Relaxed structures from a DFT study of S on Rh's site at the intrinsic stacking fault on (111) in Rh (Fm-3m)

They can include metastable forms and reference structures, such as a clean host or a free molecule. Learned potentials proposed many of the starting structures, and made any amorphous part.

A guest at one site (Rh131S), relaxed in r2SCAN:
132
Lattice="8.0634 -4.6554 0 0 9.3109 0 0 0 24.1441" pbc="T T T"
Rh 4.031 -2.327 -0.001
Rh 6.719 -2.328 -0.001
Rh -0.001 0 0.001
Rh 2.688 0 0.001
Rh 5.375 0 -0.001
Rh 1.344 2.328 0.001
Rh 4.032 2.328 -0.001
Rh 6.72 2.328 -0.001
Rh 0 4.655 -0.001
Rh 2.688 4.655 -0.001
Rh 5.376 4.656 -0.001
Rh 1.344 6.983 -0.001
Rh 5.375 -3.104 2.19
Rh 1.344 -0.776 2.192
Rh 4.034 -0.777 2.195
Rh 6.719 -0.775 2.19
Rh 0 1.552 2.192
Rh 2.688 1.552 2.192
Rh 5.377 1.552 2.19
Rh 1.344 3.882 2.195
Rh 4.032 3.88 2.19
Rh 6.717 3.878 2.195
Rh 0 6.206 2.19
Rh 2.688 6.206 2.19
Rh 6.72 -3.879 4.387
Rh 2.687 -1.552 4.387
Rh 5.373 -1.55 4.38
Rh 1.344 0.776 4.384
Rh 4.031 0.776 4.387
Rh 6.72 0.776 4.385
Rh 0 3.103 4.387
Rh 2.688 3.103 4.387
Rh 5.378 3.105 4.38
Rh 1.344 5.428 4.38
Rh 4.032 5.431 4.385
Rh 0 7.759 4.387
Rh 4.03 -2.327 6.586
Rh 6.707 -2.321 6.565
Rh 2.69 -0.001 6.574
Rh 5.374 0.001 6.586
Rh 1.344 2.33 6.574
Rh 4.044 2.335 6.565
Rh 6.722 2.329 6.586
Rh 0 4.653 6.586
Rh 2.688 4.653 6.586
Rh 5.377 4.657 6.586
Rh 8.061 4.654 6.574
Rh 1.344 6.969 6.565
Rh 5.374 -3.102 8.776
Rh 8.041 -3.091 8.77
Rh 4.043 -0.782 8.787
Rh 6.717 -0.775 8.776
Rh 2.71 1.565 8.77
Rh 5.378 1.554 8.776
Rh 1.344 3.892 8.787
Rh 4.034 3.88 8.776
Rh 6.709 3.873 8.787
Rh 0.001 6.205 8.776
Rh 2.687 6.205 8.776
Rh 1.344 8.51 8.77
S 1.344 0.776 10.485
Rh 2.694 -1.553 10.991
Rh 5.382 -1.556 10.976
Rh 4.036 0.771 10.991
Rh 6.72 0.776 10.969
Rh 0.002 3.11 10.991
Rh 2.685 3.11 10.991
Rh 5.369 3.1 10.976
Rh 8.057 3.103 10.991
Rh 1.344 5.439 10.976
Rh 4.032 5.431 10.969
Rh 6.716 5.426 10.991
Rh 5.377 -3.1 13.186
Rh 1.344 -0.773 13.187
Rh 4.024 -0.772 13.186
Rh 6.717 -0.779 13.186
Rh 0.003 1.55 13.187
Rh 2.685 1.55 13.187
Rh 5.374 1.555 13.186
Rh 1.344 3.871 13.186
Rh 4.034 3.877 13.186
Rh 6.727 3.884 13.186
Rh 0.004 6.206 13.186
Rh 2.684 6.206 13.186
Rh 2.689 -1.552 15.375
Rh 5.378 -1.553 15.375
Rh 1.344 0.776 15.356
Rh 4.032 0.775 15.375
Rh 6.72 0.776 15.373
Rh 0.001 3.104 15.375
Rh 2.687 3.104 15.375
Rh 5.373 3.102 15.375
Rh 8.062 3.104 15.375
Rh 1.344 5.434 15.375
Rh 4.032 5.431 15.373
Rh 6.719 5.43 15.375
Rh 4.029 -2.326 17.559
Rh 6.719 -2.327 17.567
Rh 0.002 0.001 17.562
Rh 2.686 0.001 17.562
Rh 5.372 0.002 17.559
Rh 1.344 2.326 17.562
Rh 4.033 2.328 17.567
Rh 6.723 2.33 17.559
Rh 0 4.652 17.559
Rh 2.688 4.652 17.559
Rh 5.379 4.657 17.559
Rh 1.344 6.982 17.567
Rh 1.344 -0.776 19.758
Rh 4.032 -0.776 19.758
Rh 6.72 -0.775 19.758
Rh 0 1.552 19.758
Rh 2.688 1.552 19.758
Rh 5.376 1.551 19.758
Rh 8.062 1.551 19.758
Rh 1.344 3.88 19.758
Rh 4.032 3.881 19.758
Rh 6.719 3.879 19.758
Rh 2.689 6.207 19.758
Rh 5.375 6.207 19.758
Rh 5.374 -1.551 21.949
Rh 1.344 0.776 21.949
Rh 5.377 3.104 21.949
Rh 1.344 5.43 21.949
Rh 6.72 -3.879 21.953
Rh 2.688 -1.551 21.953
Rh 4.031 0.776 21.953
Rh 6.72 0.776 21.95
Rh 0 3.103 21.953
Rh 2.688 3.103 21.953
Rh 4.032 5.431 21.95
Rh 0 7.759 21.953

A guest at one site (Rh131S), relaxed in r2SCAN:
132
Lattice="8.0634 -4.6554 0 0 9.3109 0 0 0 24.1441" pbc="T T T"
Rh 2.688 0 -0.002
Rh 5.378 -0.001 0
Rh 1.344 2.328 -0.002
Rh 4.032 2.328 -0.002
Rh 2.688 4.658 0
Rh 8.061 4.654 0
Rh 5.376 -3.104 2.19
Rh 1.344 -0.777 2.191
Rh 4.032 -0.777 2.191
Rh 6.716 -0.774 2.185
Rh -0.001 1.552 2.191
Rh 2.688 1.552 2.186
Rh 5.376 1.552 2.191
Rh 1.343 3.88 2.191
Rh 4.033 3.88 2.191
Rh 6.723 3.882 2.185
Rh 0 6.207 2.19
Rh 2.688 6.203 2.185
Rh 6.722 -3.877 4.389
Rh 5.373 -1.551 4.389
Rh 8.053 -1.546 4.368
Rh 1.342 0.775 4.374
Rh 4.034 0.775 4.374
Rh 6.717 0.778 4.389
Rh 2.688 3.106 4.374
Rh 5.386 3.11 4.368
Rh 1.343 5.428 4.389
Rh 4.033 5.428 4.389
Rh 2.688 7.747 4.368
Rh 0.003 7.76 4.389
Rh 6.715 -2.326 6.585
Rh 2.688 -0.031 6.572
Rh 5.389 -0.007 6.596
Rh 8.059 0.003 6.585
Rh 1.317 2.343 6.572
Rh 4.058 2.343 6.572
Rh 6.724 2.33 6.585
Rh 8.05 4.648 6.596
Rh 2.688 4.67 6.596
Rh 5.38 4.658 6.585
Rh 1.344 6.978 6.585
Rh 4.032 6.978 6.585
S 2.688 1.552 8.279
Rh 5.376 -3.104 8.781
Rh 1.338 -0.767 8.802
Rh 4.038 -0.767 8.802
Rh 6.729 -0.782 8.786
Rh 0.005 1.542 8.802
Rh 5.371 1.542 8.802
Rh 1.354 3.88 8.802
Rh 4.021 3.88 8.802
Rh 6.71 3.874 8.786
Rh 0 6.207 8.781
Rh 2.688 6.218 8.786
Rh 2.688 -1.54 10.975
Rh 5.379 -1.549 10.973
Rh 1.354 0.782 10.992
Rh 4.021 0.782 10.992
Rh 6.719 0.772 10.973
Rh 0.01 3.098 10.975
Rh 2.688 3.092 10.992
Rh 5.365 3.098 10.975
Rh 8.06 3.106 10.973
Rh 1.348 5.433 10.973
Rh 4.028 5.433 10.973
Rh 6.72 5.427 10.973
Rh 5.376 -3.104 13.182
Rh 1.343 -0.775 13.187
Rh 4.032 -0.775 13.187
Rh 6.718 -0.775 13.183
Rh 0 1.551 13.187
Rh 2.688 1.552 13.176
Rh 5.375 1.551 13.187
Rh 1.345 3.88 13.187
Rh 4.031 3.88 13.187
Rh 6.721 3.88 13.183
Rh 0 6.207 13.182
Rh 2.688 6.205 13.183
Rh 6.719 -3.878 15.37
Rh 2.688 -1.553 15.371
Rh 5.375 -1.553 15.37
Rh 1.342 0.775 15.373
Rh 4.033 0.775 15.373
Rh 6.72 0.777 15.37
Rh -0.001 3.104 15.371
Rh 2.688 3.105 15.373
Rh 5.376 3.104 15.371
Rh 1.343 5.431 15.37
Rh 4.033 5.431 15.37
Rh 0.001 7.758 15.37
Rh 4.032 -2.326 17.561
Rh 6.721 -2.329 17.561
Rh 0 0 17.561
Rh 2.688 0 17.561
Rh 5.375 0 17.561
Rh 1.344 2.328 17.561
Rh 4.032 2.328 17.561
Rh 6.718 2.327 17.561
Rh 0.001 4.655 17.561
Rh 2.688 4.655 17.561
Rh 5.374 4.655 17.561
Rh 1.344 6.985 17.561
Rh 5.376 -3.104 19.756
Rh 1.344 -0.777 19.758
Rh 4.032 -0.777 19.758
Rh 6.719 -0.776 19.755
Rh -0.001 1.552 19.758
Rh 2.688 1.552 19.754
Rh 5.376 1.552 19.758
Rh 1.343 3.88 19.758
Rh 4.032 3.88 19.758
Rh 6.72 3.88 19.755
Rh 0 6.207 19.756
Rh 2.688 6.207 19.755
Rh 6.72 -3.879 21.949
Rh 2.688 -1.551 21.95
Rh 5.375 -1.551 21.949
Rh 1.344 0.776 21.95
Rh 4.032 0.776 21.95
Rh 6.719 0.776 21.949
Rh 0 3.103 21.95
Rh 2.688 3.103 21.95
Rh 5.375 3.103 21.95
Rh 1.344 5.43 21.949
Rh 4.032 5.43 21.949
Rh 0.001 7.76 21.949
Rh 4.032 -2.328 24.14
Rh 6.719 -2.328 24.14
Rh 6.72 2.328 24.14
Rh 0 4.656 24.14
Rh 5.376 4.656 24.14
Rh 1.344 6.983 24.14

A guest at one site (Rh131S), relaxed in r2SCAN:
132
Lattice="8.0634 -4.6554 0 0 9.3109 0 0 0 24.1441" pbc="T T T"
Rh 4.037 -2.331 0.002
Rh 4.027 2.325 0.002
Rh 0 4.661 0.002
Rh 5.372 -3.101 2.178
Rh 1.342 -0.775 2.177
Rh 4.03 -0.772 2.187
Rh 6.717 -0.78 2.187
Rh 0 1.55 2.177
Rh 2.692 1.554 2.178
Rh 5.38 1.551 2.187
Rh 1.346 3.876 2.187
Rh 4.034 3.883 2.187
Rh 6.721 3.88 2.177
Rh 0 6.203 2.178
Rh 2.683 6.207 2.187
Rh 6.724 -3.882 4.356
Rh 5.371 -1.553 4.381
Rh 2.675 -1.545 4.378
Rh 1.34 0.774 4.356
Rh 4.033 0.781 4.381
Rh 6.723 0.772 4.381
Rh 0 3.089 4.378
Rh 2.693 3.102 4.381
Rh 5.388 3.111 4.378
Rh 1.34 5.428 4.381
Rh 4.03 5.436 4.381
Rh 0 7.764 4.356
Rh 4.024 -2.323 6.577
Rh 6.712 -2.333 6.559
Rh 2.687 0.009 6.559
Rh 5.376 0 6.581
Rh 1.351 2.322 6.559
Rh 4.04 2.332 6.577
Rh 6.728 2.324 6.559
Rh 0 4.646 6.577
Rh 2.688 4.655 6.581
Rh 5.376 4.665 6.559
Rh 1.336 6.979 6.559
S 0 0 7.071
Rh 5.364 -3.097 8.764
Rh 1.367 -0.789 8.787
Rh 4.035 -0.779 8.775
Rh 6.721 -0.772 8.775
Rh 0 1.578 8.787
Rh 2.699 1.558 8.764
Rh 5.371 1.551 8.775
Rh 1.343 3.884 8.775
Rh 4.029 3.876 8.775
Rh 6.697 3.866 8.787
Rh 0 6.194 8.764
Rh 2.692 6.206 8.775
Rh 6.719 -3.879 10.979
Rh 2.701 -1.56 10.985
Rh 5.378 -1.552 10.964
Rh 1.345 0.776 10.979
Rh 4.03 0.774 10.964
Rh 6.718 0.778 10.964
Rh 0 3.119 10.985
Rh 2.685 3.104 10.964
Rh 5.362 3.096 10.985
Rh 1.345 5.434 10.964
Rh 4.033 5.429 10.964
Rh 0 7.758 10.979
Rh 5.374 -3.103 13.175
Rh 1.346 -0.777 13.177
Rh 4.033 -0.776 13.182
Rh 6.719 -0.775 13.182
Rh 0 1.554 13.177
Rh 2.69 1.553 13.175
Rh 5.375 1.551 13.182
Rh 1.344 3.88 13.182
Rh 4.031 3.879 13.182
Rh 6.718 3.879 13.177
Rh 0 6.205 13.175
Rh 2.688 6.207 13.182
Rh 6.72 -3.88 15.366
Rh 2.688 -1.552 15.367
Rh 5.375 -1.552 15.366
Rh 1.343 0.775 15.366
Rh 4.032 0.776 15.366
Rh 6.72 0.776 15.366
Rh 0 3.104 15.367
Rh 2.688 3.103 15.366
Rh 5.375 3.103 15.367
Rh 1.343 5.431 15.366
Rh 4.032 5.432 15.366
Rh 0 7.76 15.366
Rh 4.031 -2.327 17.558
Rh 6.719 -2.328 17.556
Rh 0 0 17.556
Rh 2.687 0.001 17.556
Rh 5.376 0 17.555
Rh 1.344 2.327 17.556
Rh 4.032 2.328 17.558
Rh 6.72 2.328 17.556
Rh 0 4.655 17.558
Rh 2.688 4.655 17.555
Rh 5.376 4.656 17.556
Rh 1.343 6.983 17.556
Rh 1.344 -0.776 19.749
Rh 0 1.551 19.749
Rh 6.72 3.88 19.749
Rh 5.375 -3.104 19.751
Rh 4.032 -0.776 19.752
Rh 6.72 -0.775 19.752
Rh 2.688 1.552 19.751
Rh 5.375 1.552 19.752
Rh 1.344 3.88 19.752
Rh 4.031 3.879 19.752
Rh 0 6.207 19.751
Rh 2.688 6.207 19.752
Rh 6.72 -3.88 21.942
Rh 2.688 -1.552 21.944
Rh 5.374 -1.552 21.944
Rh 1.344 0.776 21.942
Rh 4.033 0.777 21.944
Rh 6.72 0.775 21.944
Rh 0 3.104 21.944
Rh 2.689 3.104 21.944
Rh 5.375 3.104 21.944
Rh 1.343 5.43 21.944
Rh 4.031 5.433 21.944
Rh 0 7.759 21.942
Rh 6.72 -2.327 24.131
Rh 0 0 24.135
Rh 2.688 -0.001 24.131
Rh 5.376 0 24.137
Rh 1.343 2.329 24.131
Rh 6.718 2.328 24.131
Rh 2.688 4.655 24.137
Rh 5.375 4.654 24.131
Rh 1.345 6.983 24.131

A guest at one site (Rh131S), relaxed in r2SCAN:
132
Lattice="8.0634 -4.6554 0 0 9.3109 0 0 0 24.1441" pbc="T T T"
Rh 6.716 -2.325 -0.002
Rh 5.388 -0.007 0.01
Rh 8.06 0.002 -0.002
Rh 6.723 2.33 -0.002
Rh 8.052 4.649 0.01
Rh 2.688 4.669 0.01
Rh 5.379 4.657 -0.002
Rh 1.344 6.979 -0.002
Rh 4.031 6.979 -0.002
S 2.688 1.552 1.706
Rh 5.376 -3.104 2.195
Rh 1.338 -0.769 2.217
Rh 4.038 -0.769 2.217
Rh 6.728 -0.781 2.199
Rh 0.003 1.543 2.217
Rh 5.373 1.543 2.217
Rh 1.353 3.881 2.217
Rh 4.022 3.881 2.217
Rh 6.712 3.875 2.199
Rh 0 6.207 2.195
Rh 2.688 6.216 2.199
Rh 5.381 -1.551 4.392
Rh 2.688 -1.537 4.395
Rh 1.347 0.778 4.418
Rh 4.028 0.778 4.418
Rh 6.721 0.771 4.392
Rh 0.013 3.096 4.395
Rh 2.688 3.1 4.418
Rh 5.363 3.096 4.395
Rh 8.058 3.104 4.392
Rh 1.347 5.435 4.392
Rh 4.029 5.435 4.392
Rh 6.718 5.427 4.392
Rh 4.034 -2.324 6.589
Rh 6.722 -2.332 6.589
Rh 2.688 0.002 6.599
Rh 5.379 -0.002 6.6
Rh 1.345 2.327 6.599
Rh 4.03 2.327 6.599
Rh 6.717 2.323 6.589
Rh 0.005 4.656 6.589
Rh 2.688 4.66 6.6
Rh 5.371 4.656 6.589
Rh 8.06 4.653 6.6
Rh 1.341 6.987 6.589
Rh 5.376 -3.104 8.781
Rh 8.062 -3.102 8.787
Rh 4.031 -0.778 8.787
Rh 6.715 -0.773 8.772
Rh 2.688 1.552 8.784
Rh 5.377 1.553 8.787
Rh 1.342 3.88 8.787
Rh 4.034 3.88 8.787
Rh 6.724 3.882 8.772
Rh 0 6.207 8.781
Rh 2.688 6.202 8.772
Rh 1.345 8.533 8.787
Rh 6.719 -3.88 10.97
Rh 2.688 -1.551 10.969
Rh 5.376 -1.552 10.97
Rh 1.344 0.776 10.971
Rh 4.032 0.776 10.971
Rh 6.72 0.776 10.97
Rh 0.001 3.103 10.969
Rh 2.688 3.104 10.971
Rh 5.375 3.103 10.969
Rh 1.344 5.432 10.97
Rh 4.032 5.432 10.97
Rh -0.001 7.759 10.97
Rh 5.376 -3.104 13.176
Rh 1.343 -0.776 13.18
Rh 4.032 -0.776 13.18
Rh 6.719 -0.776 13.178
Rh 0 1.551 13.18
Rh 2.688 1.552 13.174
Rh 5.376 1.551 13.18
Rh 1.344 3.88 13.18
Rh 4.031 3.88 13.18
Rh 6.72 3.88 13.178
Rh 0 6.207 13.176
Rh 2.688 6.207 13.178
Rh 6.72 -3.88 15.366
Rh 2.688 -1.552 15.366
Rh 5.376 -1.552 15.366
Rh 1.343 0.775 15.367
Rh 4.032 0.775 15.367
Rh 6.719 0.776 15.366
Rh 0 3.104 15.366
Rh 2.688 3.105 15.367
Rh 5.376 3.104 15.366
Rh 1.344 5.431 15.366
Rh 4.032 5.431 15.366
Rh 0 7.759 15.366
Rh 4.032 -2.328 17.554
Rh 6.719 -2.328 17.554
Rh 0 0 17.559
Rh 2.688 -0.001 17.555
Rh 5.376 0 17.559
Rh 1.343 2.328 17.555
Rh 4.032 2.328 17.555
Rh 6.72 2.327 17.554
Rh 0 4.656 17.554
Rh 2.688 4.656 17.559
Rh 5.375 4.656 17.554
Rh 1.343 6.983 17.554
Rh 6.716 -0.774 19.746
Rh 2.688 1.552 19.748
Rh 6.723 3.882 19.746
Rh 2.688 6.203 19.746
Rh 5.376 -3.104 19.751
Rh 8.062 -3.103 19.753
Rh 4.031 -0.777 19.753
Rh 5.377 1.553 19.753
Rh 1.343 3.88 19.753
Rh 4.033 3.88 19.753
Rh 0 6.207 19.751
Rh 1.344 8.534 19.753
Rh 8.054 -1.547 21.93
Rh 1.342 0.775 21.935
Rh 4.033 0.775 21.935
Rh 2.688 3.105 21.935
Rh 5.385 3.109 21.93
Rh 2.688 7.748 21.93
Rh 6.722 -3.877 21.95
Rh 5.372 -1.551 21.95
Rh 6.717 0.778 21.95
Rh 1.343 5.428 21.95
Rh 4.033 5.428 21.95
Rh 0.003 7.76 21.95
Rh 2.688 -0.026 24.13
Rh 1.321 2.341 24.13
Rh 4.054 2.341 24.13

A guest at one site (Rh131S), relaxed in r2SCAN:
132
Lattice="8.0634 -4.6554 0 0 9.3109 0 0 0 24.1441" pbc="T T T"
Rh 4.032 -2.328 -0.002
Rh 6.719 -2.326 -0.002
S 0 0 -0.002
Rh 2.69 0 -0.002
Rh 5.376 0 -0.002
Rh 1.345 2.329 -0.002
Rh 4.032 2.328 -0.002
Rh 6.719 2.326 -0.002
Rh 0 4.655 -0.002
Rh 2.688 4.655 -0.002
Rh 5.374 4.655 -0.002
Rh 1.345 6.981 -0.002
Rh 5.38 -3.106 2.191
Rh 1.345 -0.777 2.202
Rh 4.035 -0.78 2.193
Rh 6.721 -0.771 2.193
Rh 2.684 1.549 2.191
Rh 0 1.553 2.202
Rh 5.371 1.551 2.193
Rh 1.342 3.884 2.193
Rh 4.029 3.876 2.193
Rh 6.718 3.879 2.202
Rh 0 6.212 2.191
Rh 2.693 6.207 2.193
Rh 6.721 -3.88 4.393
Rh 2.689 -1.553 4.39
Rh 5.379 -1.552 4.386
Rh 1.343 0.775 4.393
Rh 4.03 0.773 4.386
Rh 6.718 0.779 4.386
Rh 0 3.105 4.39
Rh 2.684 3.103 4.386
Rh 5.374 3.103 4.39
Rh 1.345 5.435 4.386
Rh 4.034 5.428 4.386
Rh 0 7.76 4.393
Rh 4.028 -2.325 6.577
Rh 6.719 -2.328 6.587
Rh 0 0 6.585
Rh 2.688 0 6.587
Rh 5.376 0 6.585
Rh 1.344 2.328 6.587
Rh 4.036 2.33 6.577
Rh 6.72 2.328 6.587
Rh 0 4.651 6.577
Rh 2.688 4.655 6.585
Rh 5.376 4.656 6.587
Rh 1.344 6.983 6.587
Rh 5.373 -3.102 8.773
Rh 1.344 -0.776 8.778
Rh 4.032 -0.776 8.776
Rh 6.719 -0.775 8.776
Rh 0 1.552 8.778
Rh 2.69 1.553 8.773
Rh 5.375 1.551 8.776
Rh 1.344 3.88 8.776
Rh 4.031 3.879 8.776
Rh 6.719 3.879 8.778
Rh 0 6.205 8.773
Rh 2.688 6.207 8.776
Rh 6.72 -3.88 10.966
Rh 2.688 -1.552 10.966
Rh 5.375 -1.553 10.965
Rh 1.344 0.776 10.966
Rh 4.031 0.777 10.965
Rh 6.72 0.776 10.965
Rh 0 3.104 10.966
Rh 2.688 3.103 10.965
Rh 5.376 3.104 10.966
Rh 1.343 5.432 10.965
Rh 4.032 5.432 10.965
Rh 0 7.759 10.966
Rh 5.376 -3.104 13.175
Rh 1.344 -0.776 13.175
Rh 4.031 -0.777 13.176
Rh 6.72 -0.776 13.176
Rh 0 1.552 13.175
Rh 2.688 1.552 13.175
Rh 5.375 1.553 13.176
Rh 1.343 3.879 13.176
Rh 4.032 3.879 13.176
Rh 6.72 3.88 13.175
Rh 0 6.207 13.175
Rh 2.688 6.208 13.176
Rh 6.719 -3.879 15.363
Rh 2.69 -1.553 15.368
Rh 5.375 -1.551 15.365
Rh 1.344 0.776 15.363
Rh 4.032 0.776 15.365
Rh 6.719 0.775 15.365
Rh 0 3.106 15.368
Rh 2.688 3.104 15.365
Rh 5.373 3.102 15.368
Rh 1.344 5.431 15.365
Rh 4.031 5.431 15.365
Rh 0 7.759 15.363
Rh 4.036 -2.33 17.563
Rh 6.72 -2.328 17.554
Rh 0 0 17.556
Rh 2.688 0 17.554
Rh 5.376 0 17.556
Rh 1.344 2.328 17.554
Rh 4.028 2.325 17.563
Rh 6.719 2.328 17.554
Rh 0 4.66 17.563
Rh 2.688 4.655 17.556
Rh 5.376 4.655 17.554
Rh 1.344 6.983 17.554
Rh 1.343 -0.775 19.748
Rh 0 1.55 19.748
Rh 6.721 3.88 19.748
Rh 5.374 -3.103 19.751
Rh 4.03 -0.773 19.755
Rh 6.718 -0.779 19.755
Rh 2.689 1.553 19.751
Rh 5.379 1.552 19.755
Rh 1.345 3.876 19.755
Rh 4.034 3.882 19.755
Rh 0 6.206 19.751
Rh 2.684 6.208 19.755
Rh 6.718 -3.879 21.939
Rh 5.371 -1.551 21.948
Rh 2.684 -1.549 21.95
Rh 1.345 0.777 21.939
Rh 4.035 0.78 21.948
Rh 6.721 0.771 21.948
Rh 0 3.099 21.95
Rh 2.693 3.104 21.948
Rh 5.38 3.106 21.95
Rh 1.342 5.427 21.948
Rh 4.029 5.435 21.948
Rh 0 7.757 21.939

A guest at one site (Rh131S), relaxed in r2SCAN:
132
Lattice="8.0634 -4.6554 0 0 9.3109 0 0 0 24.1441" pbc="T T T"
Rh 4.032 -2.327 -0.001
Rh 5.375 0 -0.001
Rh 6.719 2.328 -0.001
Rh 0 4.656 -0.001
Rh 2.687 4.656 -0.001
Rh 5.376 4.655 -0.001
Rh 5.374 -3.102 2.189
Rh 8.062 -3.103 2.191
Rh 1.343 -0.775 2.19
Rh 4.033 -0.776 2.193
Rh 6.718 -0.775 2.189
Rh 2.687 1.553 2.19
Rh 5.375 1.553 2.19
Rh 1.343 3.882 2.193
Rh 4.031 3.879 2.19
Rh 6.716 3.879 2.193
Rh 0 6.208 2.19
Rh 2.686 6.207 2.19
Rh 5.38 -1.554 4.391
Rh 2.686 -1.549 4.379
Rh 1.342 0.777 4.388
Rh 4.029 0.776 4.379
Rh 6.718 0.777 4.382
Rh 0 3.105 4.38
Rh 2.684 3.106 4.381
Rh 5.368 3.101 4.392
Rh 8.06 3.106 4.381
Rh 1.342 5.439 4.392
Rh 4.03 5.433 4.382
Rh 6.718 5.431 4.38
Rh 8.062 -4.652 6.582
Rh 6.712 -2.323 6.57
Rh 2.684 0.003 6.576
Rh 5.372 0.004 6.579
Rh 8.06 0 6.58
Rh 1.34 2.328 6.582
Rh 4.034 2.332 6.571
Rh 6.72 2.33 6.58
Rh 2.686 4.654 6.58
Rh 5.374 4.659 6.58
Rh 1.341 6.979 6.571
Rh 4.026 6.984 6.579
Rh 5.373 -3.097 8.769
Rh 8.057 -3.1 8.78
Rh 1.333 -0.765 8.757
Rh 4.023 -0.771 8.756
Rh 6.713 -0.777 8.769
Rh 2.673 1.556 8.757
Rh 5.377 1.555 8.765
Rh 1.336 3.869 8.771
Rh 4.033 3.878 8.775
Rh 6.725 3.892 8.771
Rh 0.003 6.207 8.775
Rh 2.686 6.204 8.765
Rh 8.058 -1.536 10.95
Rh 4.036 0.786 10.945
Rh 2.674 3.127 10.947
Rh 8.036 3.104 10.947
Rh 6.703 5.428 10.95
Rh 2.681 7.751 10.945
Rh 5.388 -1.559 10.965
Rh 6.724 0.772 10.966
Rh 5.384 3.084 10.962
Rh 1.365 5.434 10.962
Rh 4.038 5.429 10.966
S 1.723 0.557 11.357
Rh 8.05 -3.096 13.142
Rh 5.382 -3.105 13.179
Rh 4.053 -0.788 13.194
Rh 6.724 -0.78 13.179
Rh 5.391 1.55 13.184
Rh 2.716 1.573 13.19
Rh 1.34 3.878 13.168
Rh 4.038 3.878 13.177
Rh 6.719 3.884 13.168
Rh 0.005 6.203 13.177
Rh 2.697 6.195 13.184
Rh 1.34 8.5 13.19
Rh 6.724 -3.881 15.367
Rh 2.694 -1.553 15.378
Rh 5.382 -1.555 15.377
Rh 1.342 0.777 15.383
Rh 4.036 0.771 15.378
Rh 6.725 0.775 15.371
Rh 0.004 3.101 15.367
Rh 2.682 3.108 15.376
Rh 5.375 3.101 15.372
Rh 8.057 3.107 15.376
Rh 1.346 5.433 15.372
Rh 4.036 5.427 15.371
Rh 4.033 -2.329 17.563
Rh 6.721 -2.329 17.561
Rh 2.691 -0.002 17.562
Rh 5.378 -0.001 17.563
Rh 1.347 2.327 17.559
Rh 4.034 2.328 17.562
Rh 6.72 2.326 17.565
Rh 0.002 4.652 17.558
Rh 2.69 4.656 17.565
Rh 5.38 4.656 17.558
Rh 1.345 6.981 17.562
Rh 0.002 9.309 17.559
Rh 5.377 -3.105 19.756
Rh 1.345 -0.777 19.757
Rh 4.034 -0.777 19.758
Rh 6.722 -0.776 19.756
Rh 0.002 1.551 19.756
Rh 2.69 1.552 19.757
Rh 5.378 1.551 19.757
Rh 1.345 3.879 19.757
Rh 4.034 3.88 19.757
Rh 6.721 3.879 19.757
Rh 0.001 6.205 19.757
Rh 2.69 6.206 19.757
Rh 6.72 -3.88 21.949
Rh 2.688 -1.553 21.949
Rh 4.033 0.776 21.949
Rh 0.001 3.104 21.949
Rh 2.689 3.104 21.949
Rh 0 7.759 21.949
Rh 5.376 -1.552 21.95
Rh 1.345 0.776 21.951
Rh 6.72 0.775 21.95
Rh 5.377 3.104 21.951
Rh 1.344 5.43 21.951
Rh 4.032 5.431 21.95
Rh 6.72 -2.328 24.141
Rh 0 0 24.141
Rh 2.687 0 24.141
Rh 1.344 2.328 24.141
Rh 4.032 2.328 24.142
Rh 1.344 6.983 24.142
